Relaxed structures: Pm-3m HoMg(110) on Pnma Sb2S3(101)

3 cells of HoMg(110) on 1 of Sb2S3(101), with [001] along [010]; the film is strained by +2.0% and +0.4% in the plane and −0.7% along its normal. The learned potential PET-MAD placed the film on the substrate, for up to three pairs of terminations. DFT then relaxed up to 6 Å on each side of the interface, with the rest of the substrate held and the rest of the film rigid, and the same atoms of each slab alone.

The interface (15 Ho, 15 Mg, 36 S and 24 Sb atoms), relaxed in r2SCAN+rVV10:
90
Lattice="3.8389 0 0 0 16.0262 0 0 0 50.4" pbc="T T F"
S 2.878 14.323 6.866
S 0.963 11.507 8.186
Sb 0.959 13.998 8.443
S 0.954 8.05 8.584
Sb 2.872 6.458 8.936
Sb 2.887 10.725 9.877
S 0.957 4.126 9.954
Sb 2.879 2.115 10.437
S 2.88 12.975 10.837
S 0.958 0.448 11.222
S 2.874 6.793 11.397
S 0.963 10.221 11.962
Sb 0.95 5.087 12.216
S 2.881 3.066 12.694
Sb 0.956 12.537 12.796
Sb 0.96 0.814 13.732
S 2.879 15.173 13.871
Sb 2.879 9.296 14.192
S 2.879 11.801 14.517
S 2.879 6.206 14.844
S 0.96 9.19 15.861
S 0.96 3.594 16.188
Sb 0.96 6.1 16.514
S 0.96 0.222 16.834
Sb 2.879 14.581 16.973
Sb 2.879 2.832 17.897
S 0.96 12.333 17.98
Sb 2.879 10.304 18.449
S 2.879 5.137 18.782
S 0.96 8.61 19.245
S 2.879 14.956 19.472
S 0.96 2.402 19.935
Sb 0.96 13.263 20.268
S 2.879 11.233 20.737
Sb 0.96 4.708 20.82
Sb 0.96 8.985 21.744
S 2.879 7.317 21.883
Sb 2.879 1.44 22.203
S 2.879 3.946 22.529
S 2.879 14.377 22.856
S 0.96 1.334 23.873
S 0.96 11.765 24.2
Sb 0.96 14.271 24.526
S 0.96 8.393 24.846
Sb 2.879 6.726 24.985
Sb 2.925 10.779 25.814
S 0.962 4.652 25.88
Sb 2.896 2.013 26.777
S 2.884 13.255 26.843
S 2.884 7.221 27.462
S 0.974 0.547 27.579
S 0.96 10.495 27.788
Sb 0.95 5.474 28.143
Sb 0.963 12.783 28.556
S 2.896 3.439 28.793
Sb 2.868 9.088 30.341
S 2.866 11.548 30.75
S 2.861 14.721 30.909
Sb 0.925 2.493 31.082
S 0.946 6.799 31.619
Ho 0.941 15.685 32.252
Ho 0.946 10.39 32.416
Mg 2.863 13.064 32.827
Mg 2.864 7.614 32.931
Ho 0.941 4.741 33.061
Mg 2.859 2.152 33.19
Mg 2.864 9.972 35.274
Mg 2.862 15.401 35.268
Ho 0.943 12.681 35.478
Ho 0.942 2.008 35.623
Mg 2.861 4.653 35.599
Ho 0.944 7.325 35.61
Mg 2.862 2.024 38.161
Ho 0.943 4.695 38.161
Mg 2.862 7.366 38.161
Ho 0.943 10.037 38.161
Mg 2.862 12.708 38.161
Ho 0.943 15.38 38.161
Mg 2.862 4.694 40.786
Mg 2.862 10.036 40.786
Mg 2.862 15.378 40.786
Ho 0.938 2.022 40.865
Ho 0.938 7.364 40.865
Ho 0.938 12.706 40.865
Ho 0.942 4.684 43.372
Ho 0.942 10.026 43.372
Ho 0.942 15.368 43.372
Mg 2.861 2.014 43.517
Mg 2.861 7.357 43.517
Mg 2.861 12.698 43.517

The strained slab of Pm-3m HoMg(110) alone (15 Ho and 15 Mg atoms), relaxed in r2SCAN+rVV10:
30
Lattice="3.8389 0 0 0 16.0262 0 0 0 24" pbc="T T F"
Mg 2.871 2.033 6.623
Mg 2.871 7.375 6.623
Mg 2.871 12.717 6.623
Ho 0.952 4.704 6.901
Ho 0.952 10.046 6.901
Ho 0.952 15.388 6.901
Ho 0.951 2.034 9.261
Ho 0.951 7.376 9.261
Ho 0.951 12.718 9.261
Mg 2.871 4.705 9.437
Mg 2.871 10.047 9.437
Mg 2.871 15.389 9.437
Mg 2.871 2.036 12.002
Ho 0.952 4.707 12.002
Mg 2.871 7.378 12.002
Ho 0.952 10.049 12.002
Mg 2.871 12.72 12.002
Ho 0.952 15.391 12.002
Mg 2.871 4.706 14.627
Mg 2.871 10.048 14.627
Mg 2.871 15.39 14.627
Ho 0.947 2.033 14.706
Ho 0.947 7.375 14.706
Ho 0.947 12.717 14.706
Ho 0.951 4.696 17.213
Ho 0.951 10.038 17.213
Ho 0.951 15.38 17.213
Mg 2.869 2.026 17.358
Mg 2.869 7.368 17.358
Mg 2.869 12.71 17.358
